Relaxed structures: I4/mmm Ba3In2O6(001) on P-421m BaTe3(001)

4 cells of Ba3In2O6(001) on 1 of BaTe3(001), with [100] along [100]; the film is strained by −4.9% and −4.9% in the plane and +4.3% along its normal. The learned potential PET-MAD placed the film on the substrate, for up to three pairs of terminations. DFT then relaxed up to 6 Å on each side of the interface, with the rest of the substrate held and the rest of the film rigid, and the same atoms of each slab alone.

The interface (46 Ba, 24 In, 72 O and 30 Te atoms), relaxed in r2SCAN+rVV10:
172
Lattice="7.9709 0 0 0 7.9709 0 0 0 69.12" pbc="T T F"
Te 6.367 2.402 6.608
Te 1.576 5.581 6.609
Te 7.957 3.99 8.259
Ba 7.967 0.017 8.694
Ba 3.975 4.002 8.694
Te 3.991 0.011 9.465
Te 2.314 1.675 10.958
Te 6.323 2.346 11
Te 1.638 5.632 10.999
Te 5.655 6.306 10.956
Te 0 3.985 12.624
Ba 0 0 13.161
Ba 3.985 3.985 13.161
Te 3.985 0 13.698
Te 2.385 1.601 15.358
Te 6.37 2.385 15.39
Te 1.601 5.586 15.39
Te 5.586 6.37 15.358
Te 0 3.985 17.05
Ba 0 0 17.587
Ba 3.985 3.985 17.587
Te 3.985 0 18.125
Te 2.385 1.601 19.785
Te 6.37 2.385 19.817
Te 1.601 5.586 19.817
Te 5.586 6.37 19.785
Te 0 3.985 21.476
Ba 0 0 22.014
Ba 3.985 3.985 22.014
Te 3.985 0 22.551
Te 5.635 6.314 24.14
Te 2.359 1.62 24.164
Te 6.324 2.324 24.347
Te 1.661 5.634 24.311
Te 0 4.005 25.84
Ba 3.991 3.999 26.527
Ba 7.938 7.913 26.534
Te 4.158 7.775 26.765
Te 2.592 1.356 28.574
Te 5.622 6.29 28.965
Ba 0.103 3.817 30.393
O 6.294 5.605 31.036
O 6.208 2.101 31.105
O 1.807 5.69 31.093
O 1.824 2.091 31.24
Ba 4 3.847 31.397
Ba 0.07 7.893 31.418
Ba 3.96 7.935 31.583
In 6.119 1.998 33.182
In 1.925 5.769 33.17
In 6.103 5.786 33.167
In 1.934 1.99 33.318
O 4.027 5.856 33.296
O 5.993 7.864 33.354
O 4.031 1.891 33.526
O 2.066 7.858 33.546
O 5.962 3.902 33.941
O 0.021 5.954 33.915
O 0.015 1.82 34.023
O 2.083 3.91 34.034
Ba 4.034 7.862 35.505
Ba 4.042 3.88 35.64
Ba 0.043 7.848 35.644
Ba 0.026 3.897 35.663
O 0.042 1.887 37.478
O 4.027 1.887 37.478
O 2.037 3.879 37.475
O 6.023 3.879 37.475
O 0.042 5.872 37.478
O 4.027 5.872 37.478
O 2.037 7.864 37.475
O 6.023 7.864 37.475
In 2.034 1.886 37.953
In 6.02 1.886 37.953
In 2.034 5.871 37.953
In 6.02 5.871 37.953
Ba 0.042 3.878 39.755
Ba 4.027 3.878 39.755
Ba 0.042 7.864 39.755
Ba 4.027 7.864 39.755
O 2.034 1.886 40.077
O 6.019 1.886 40.077
O 2.034 5.871 40.077
O 6.019 5.871 40.077
O 0.042 3.879 42.384
O 4.027 3.879 42.384
O 0.042 7.864 42.384
O 4.027 7.864 42.384
Ba 2.035 1.885 42.706
Ba 6.021 1.885 42.706
Ba 2.035 5.871 42.706
Ba 6.021 5.871 42.706
In 0.042 3.878 44.507
In 4.027 3.878 44.507
In 0.042 7.864 44.507
In 4.027 7.864 44.507
O 0.043 1.886 44.986
O 4.029 1.886 44.986
O 2.035 3.881 44.985
O 6.021 3.881 44.985
O 0.043 5.871 44.986
O 4.029 5.871 44.986
O 2.035 7.866 44.985
O 6.021 7.866 44.985
Ba 2.036 1.886 46.846
Ba 6.021 1.886 46.846
Ba 2.036 5.872 46.846
Ba 6.021 5.872 46.846
O 0.045 1.886 48.707
O 4.03 1.886 48.707
O 2.034 3.879 48.709
O 6.02 3.879 48.709
O 0.045 5.872 48.707
O 4.03 5.872 48.707
O 2.034 7.865 48.709
O 6.02 7.865 48.709
In 0.042 3.878 49.185
In 4.027 3.878 49.185
In 0.042 7.864 49.185
In 4.027 7.864 49.185
Ba 2.035 1.885 50.987
Ba 6.02 1.885 50.987
Ba 2.035 5.871 50.987
Ba 6.02 5.871 50.987
O 0.041 3.879 51.309
O 4.026 3.879 51.309
O 0.041 7.864 51.309
O 4.026 7.864 51.309
O 2.034 1.886 53.616
O 6.02 1.886 53.616
O 2.034 5.871 53.616
O 6.02 5.871 53.616
Ba 0.043 3.878 53.938
Ba 4.028 3.878 53.938
Ba 0.043 7.864 53.938
Ba 4.028 7.864 53.938
In 2.035 1.885 55.739
In 6.02 1.885 55.739
In 2.035 5.871 55.739
In 6.02 5.871 55.739
O 0.042 1.888 56.217
O 4.028 1.888 56.217
O 2.036 3.878 56.218
O 6.021 3.878 56.218
O 0.042 5.873 56.217
O 4.028 5.873 56.217
O 2.036 7.864 56.218
O 6.021 7.864 56.218
Ba 0.043 3.878 58.081
Ba 4.028 3.878 58.081
Ba 0.043 7.863 58.081
Ba 4.028 7.863 58.081
O 0.043 1.885 59.938
O 4.028 1.885 59.938
O 2.035 3.879 59.943
O 6.02 3.879 59.943
O 0.043 5.871 59.938
O 4.028 5.871 59.938
O 2.035 7.865 59.943
O 6.02 7.865 59.943
In 2.036 1.887 60.422
In 6.021 1.887 60.422
In 2.036 5.872 60.422
In 6.021 5.872 60.422
Ba 0.045 3.876 62.231
Ba 4.031 3.876 62.231
Ba 0.045 7.862 62.231
Ba 4.031 7.862 62.231
O 2.034 1.889 62.516
O 6.02 1.889 62.516
O 2.034 5.875 62.516
O 6.02 5.875 62.516

The strained slab of I4/mmm Ba3In2O6(001) alone (36 Ba, 24 In and 72 O atoms), relaxed in r2SCAN+rVV10:
132
Lattice="7.9709 0 0 0 7.9709 0 0 0 44.8" pbc="T T F"
O 6.055 1.849 6.729
O 2.015 1.866 6.731
O 2.053 5.862 6.732
O 6.013 5.879 6.73
Ba 0.054 3.867 7.021
Ba 4.041 3.858 7.033
Ba 0.058 7.838 6.991
Ba 4.041 7.858 7.001
In 2.034 1.867 8.826
In 6.043 1.862 8.823
In 2.05 5.862 8.827
In 6.027 5.867 8.824
O 4.039 1.831 9.257
O 0.053 1.913 9.35
O 2.087 3.863 9.3
O 5.989 3.863 9.272
O 0.052 5.811 9.283
O 4.038 5.89 9.328
O 2.007 7.849 9.325
O 6.069 7.849 9.342
Ba 0.05 3.87 11.168
Ba 4.04 3.86 11.161
Ba 0.053 7.846 11.173
Ba 4.036 7.854 11.169
O 0.049 1.873 13.033
O 4.035 1.873 13.033
O 2.045 3.865 13.03
O 6.03 3.865 13.03
O 0.049 5.858 13.033
O 4.035 5.858 13.033
O 2.045 7.851 13.03
O 6.03 7.851 13.03
In 2.042 1.872 13.509
In 6.027 1.872 13.509
In 2.042 5.858 13.509
In 6.027 5.858 13.509
Ba 0.049 3.865 15.31
Ba 4.035 3.865 15.31
Ba 0.049 7.85 15.31
Ba 4.035 7.85 15.31
O 2.041 1.872 15.633
O 6.027 1.872 15.633
O 2.041 5.858 15.633
O 6.027 5.858 15.633
O 0.049 3.865 17.939
O 4.035 3.865 17.939
O 0.049 7.851 17.939
O 4.035 7.851 17.939
Ba 2.043 1.872 18.262
Ba 6.028 1.872 18.262
Ba 2.043 5.857 18.262
Ba 6.028 5.857 18.262
In 0.05 3.865 20.063
In 4.035 3.865 20.063
In 0.05 7.85 20.063
In 4.035 7.85 20.063
O 0.051 1.872 20.542
O 4.036 1.872 20.542
O 2.043 3.867 20.541
O 6.028 3.867 20.541
O 0.051 5.857 20.542
O 4.036 5.857 20.542
O 2.043 7.852 20.541
O 6.028 7.852 20.541
Ba 2.043 1.873 22.402
Ba 6.029 1.873 22.402
Ba 2.043 5.858 22.402
Ba 6.029 5.858 22.402
O 0.052 1.872 24.262
O 4.037 1.872 24.262
O 2.042 3.866 24.265
O 6.027 3.866 24.265
O 0.052 5.858 24.262
O 4.037 5.858 24.262
O 2.042 7.851 24.265
O 6.027 7.851 24.265
In 0.049 3.865 24.741
In 4.034 3.865 24.741
In 0.049 7.85 24.741
In 4.034 7.85 24.741
Ba 2.042 1.872 26.542
Ba 6.027 1.872 26.542
Ba 2.042 5.857 26.542
Ba 6.027 5.857 26.542
O 0.048 3.865 26.865
O 4.034 3.865 26.865
O 0.048 7.851 26.865
O 4.034 7.851 26.865
O 2.042 1.872 29.171
O 6.027 1.872 29.171
O 2.042 5.858 29.171
O 6.027 5.858 29.171
Ba 0.05 3.865 29.494
Ba 4.036 3.865 29.494
Ba 0.05 7.85 29.494
Ba 4.036 7.85 29.494
In 2.042 1.872 31.294
In 6.028 1.872 31.294
In 2.042 5.857 31.294
In 6.028 5.857 31.294
O 0.05 1.874 31.773
O 4.035 1.874 31.773
O 2.043 3.865 31.774
O 6.029 3.865 31.774
O 0.05 5.86 31.773
O 4.035 5.86 31.773
O 2.043 7.85 31.774
O 6.029 7.85 31.774
Ba 0.051 3.864 33.636
Ba 4.036 3.864 33.636
Ba 0.051 7.85 33.636
Ba 4.036 7.85 33.636
O 0.051 1.872 35.493
O 4.036 1.872 35.493
O 2.042 3.866 35.498
O 6.028 3.866 35.498
O 0.051 5.857 35.493
O 4.036 5.857 35.493
O 2.042 7.851 35.498
O 6.028 7.851 35.498
In 2.043 1.873 35.977
In 6.029 1.873 35.977
In 2.043 5.859 35.977
In 6.029 5.859 35.977
Ba 0.053 3.863 37.786
Ba 4.038 3.863 37.786
Ba 0.053 7.848 37.786
Ba 4.038 7.848 37.786
O 2.042 1.875 38.071
O 6.027 1.875 38.071
O 2.042 5.861 38.071
O 6.027 5.861 38.071
